Relaxed structures: P63/mmc Tm(10-10) on R-3m Bi2Te3(0001)

7 cells of Tm(10-10) on 8 of Bi2Te3(0001), with [1-211] along [41-50]; the film is strained by +1.2% and −3.1% in the plane and +0.6% along its normal. The learned potential PET-MAD placed the film on the substrate, for up to three pairs of terminations. DFT then relaxed up to 6 Å on each side of the interface, with the rest of the substrate held and the rest of the film rigid, and the same atoms of each slab alone.

The interface (Bi48Te72Tm56), relaxed in r2SCAN+rVV10:
176
Lattice="-2.1966 11.4138 0 -10.983 -3.8046 0 0 0 56" pbc="T T F"
Te -10.976 -3.8 6.836
Te -8.779 0.005 6.836
Te -4.386 0.005 6.836
Te -10.976 3.81 6.836
Te -6.583 3.81 6.836
Te -2.189 3.81 6.836
Te -8.779 7.614 6.836
Te -4.386 7.614 6.836
Bi -8.78 -2.531 8.543
Bi -10.976 1.273 8.543
Bi -6.583 1.273 8.543
Bi -2.19 1.273 8.543
Bi -8.78 5.078 8.543
Bi -4.386 5.078 8.543
Bi -6.583 8.882 8.543
Bi -2.19 8.882 8.543
Te -10.98 -1.264 10.607
Te -6.586 -1.264 10.607
Te -8.783 2.54 10.607
Te -4.39 2.54 10.607
Te -10.98 6.345 10.607
Te -6.586 6.345 10.607
Te -2.193 6.345 10.607
Te -4.39 10.149 10.607
Bi -8.786 0 12.644
Bi -4.393 0 12.644
Bi 0 0 12.644
Bi -10.983 3.805 12.644
Bi -6.59 3.805 12.644
Bi -2.197 3.805 12.644
Bi -8.786 7.609 12.644
Bi -4.393 7.609 12.644
Te -8.786 -2.536 14.363
Te -10.983 1.268 14.363
Te -6.59 1.268 14.363
Te -2.197 1.268 14.363
Te -8.786 5.073 14.363
Te -4.393 5.073 14.363
Te -6.59 8.877 14.363
Te -2.197 8.877 14.363
Te -10.983 -1.268 17.375
Te -6.59 -1.268 17.375
Te -8.786 2.536 17.375
Te -4.393 2.536 17.375
Te -10.983 6.341 17.375
Te -6.59 6.341 17.375
Te -2.197 6.341 17.375
Te -4.393 10.146 17.375
Bi -8.786 0 19.094
Bi -4.393 0 19.094
Bi 0 0 19.094
Bi -10.983 3.805 19.094
Bi -6.59 3.805 19.094
Bi -2.197 3.805 19.094
Bi -8.786 7.609 19.094
Bi -4.393 7.609 19.094
Te -8.786 -2.536 21.133
Te -10.983 1.268 21.133
Te -6.59 1.268 21.133
Te -2.197 1.268 21.133
Te -8.786 5.073 21.133
Te -4.393 5.073 21.133
Te -6.59 8.877 21.133
Te -2.197 8.877 21.133
Bi -10.983 -1.268 23.171
Bi -6.59 -1.268 23.171
Bi -8.786 2.536 23.171
Bi -4.393 2.536 23.171
Bi -10.983 6.341 23.171
Bi -6.59 6.341 23.171
Bi -2.197 6.341 23.171
Bi -4.393 10.146 23.171
Te -8.786 0 24.89
Te -4.393 0 24.89
Te 0 0 24.89
Te -10.983 3.805 24.89
Te -6.59 3.805 24.89
Te -2.197 3.805 24.89
Te -8.786 7.609 24.89
Te -4.393 7.609 24.89
Te -8.786 -2.536 27.903
Te -10.983 1.268 27.903
Te -6.59 1.268 27.903
Te -2.197 1.268 27.903
Te -8.786 5.073 27.903
Te -4.393 5.073 27.903
Te -6.59 8.877 27.903
Te -2.197 8.877 27.903
Bi -10.983 -1.268 29.622
Bi -6.59 -1.268 29.622
Bi -8.786 2.536 29.622
Bi -4.393 2.536 29.622
Bi -10.983 6.341 29.622
Bi -6.59 6.341 29.622
Bi -2.197 6.341 29.622
Bi -4.393 10.146 29.622
Te -4.427 7.605 31.447
Te -8.848 0.051 31.575
Te -4.313 0.011 31.702
Te -2.178 3.735 31.666
Te -6.586 3.802 31.672
Te -13.123 7.627 31.748
Te -8.786 7.584 31.693
Te -11.057 3.875 31.822
Bi -8.728 4.889 33.312
Bi -8.345 -2.133 33.46
Bi -2.075 0.958 33.45
Bi -12.008 1.559 33.88
Bi -3.922 8.835 34.131
Bi -5.961 -0.225 34.241
Bi -3.955 5.664 34.758
Bi -6.831 8.537 35.071
Te -10.958 -0.914 35.49
Te -8.714 2.45 35.522
Te -10.023 6.887 35.77
Te -4.011 2.315 36.496
Te -12.092 3.262 36.717
Te -6.581 5.43 36.753
Te -3.274 10.465 36.807
Te -7.434 -0.91 36.9
Tm -4.641 7.817 37.437
Tm -4.352 -0.555 37.517
Tm -9.431 4.63 37.66
Tm -6.83 2.196 37.771
Tm -3.034 4.992 37.828
Tm -10.259 1.035 37.91
Tm -1.282 1.98 37.952
Tm -11.623 7.739 38.069
Tm -8.187 7.849 38.372
Tm -12.507 4.404 39.362
Tm -3.947 2.149 39.552
Tm -6.232 5.14 39.572
Tm -7.903 -0.805 39.651
Tm -3.903 10.689 39.666
Tm -8.424 3.086 40.874
Tm -1.565 4.033 40.899
Tm -10.197 6.199 40.921
Tm -6.343 9.188 40.981
Tm -10.457 -2.589 41.149
Tm -3.858 6.756 41.09
Tm -5.929 0.69 41.386
Tm -11.554 3.162 42.331
Tm -4.898 3.695 42.327
Tm -7.168 -2.341 42.369
Tm -9.368 0.345 42.415
Tm -2.694 0.945 42.375
Tm -7.161 6.253 42.424
Tm -2.626 9.613 42.378
Tm -4.936 -0.697 44.271
Tm -7.133 2.021 44.271
Tm -0.543 2.564 44.271
Tm -9.329 4.738 44.271
Tm -2.74 5.282 44.271
Tm -11.526 7.456 44.271
Tm -4.936 7.999 44.271
Tm -8.231 -0.969 45.408
Tm -1.641 -0.426 45.408
Tm -10.427 1.748 45.408
Tm -3.837 2.292 45.408
Tm -6.034 5.009 45.408
Tm -8.23 7.727 45.408
Tm -1.641 8.27 45.408
Tm -10.431 -2.598 47.375
Tm -6.037 0.663 47.375
Tm -8.234 3.38 47.375
Tm -1.644 3.924 47.375
Tm -10.431 6.098 47.375
Tm -3.841 6.641 47.375
Tm -6.037 9.359 47.375
Tm -7.13 -2.33 48.562
Tm -9.327 0.388 48.562
Tm -2.737 0.931 48.562
Tm -11.523 3.106 48.562
Tm -4.933 3.649 48.562
Tm -7.13 6.367 48.562
Tm -2.737 9.628 48.562

The strained slab of P63/mmc Tm(10-10) alone (Tm56), relaxed in r2SCAN+rVV10:
56
Lattice="-2.1966 11.4138 0 -10.983 -3.8046 0 0 0 24" pbc="T T F"
Tm -5.046 -0.641 6.965
Tm -7.243 2.077 6.965
Tm -0.655 2.619 6.965
Tm -9.441 4.793 6.965
Tm -2.85 5.337 6.965
Tm -11.638 7.511 6.965
Tm -5.046 8.056 6.965
Tm -8.342 -0.913 8.084
Tm -1.752 -0.369 8.086
Tm -10.538 1.804 8.085
Tm -3.949 2.348 8.086
Tm -6.146 5.066 8.085
Tm -8.342 7.784 8.084
Tm -1.752 8.326 8.086
Tm -10.539 -2.543 9.921
Tm -6.146 0.717 9.921
Tm -8.342 3.435 9.921
Tm -1.752 3.979 9.921
Tm -10.538 6.153 9.921
Tm -3.949 6.696 9.921
Tm -6.145 9.414 9.921
Tm -7.243 -2.272 11.042
Tm -9.44 0.446 11.043
Tm -2.851 0.989 11.043
Tm -11.636 3.163 11.043
Tm -5.047 3.707 11.043
Tm -7.244 6.424 11.042
Tm -2.85 9.686 11.043
Tm -5.048 -0.639 13.075
Tm -7.245 2.079 13.075
Tm -0.655 2.622 13.075
Tm -9.441 4.796 13.075
Tm -2.851 5.34 13.075
Tm -11.638 7.514 13.075
Tm -5.048 8.057 13.075
Tm -8.342 -0.911 14.212
Tm -1.753 -0.367 14.212
Tm -10.539 1.807 14.212
Tm -3.949 2.35 14.212
Tm -6.146 5.068 14.212
Tm -8.342 7.785 14.212
Tm -1.752 8.329 14.212
Tm -10.542 -2.54 16.178
Tm -6.149 0.721 16.178
Tm -8.346 3.439 16.178
Tm -1.756 3.982 16.178
Tm -10.542 6.156 16.178
Tm -3.953 6.7 16.178
Tm -6.149 9.417 16.178
Tm -7.242 -2.271 17.366
Tm -9.438 0.446 17.366
Tm -2.849 0.99 17.366
Tm -11.635 3.164 17.366
Tm -5.045 3.707 17.366
Tm -7.242 6.425 17.366
Tm -2.849 9.686 17.366
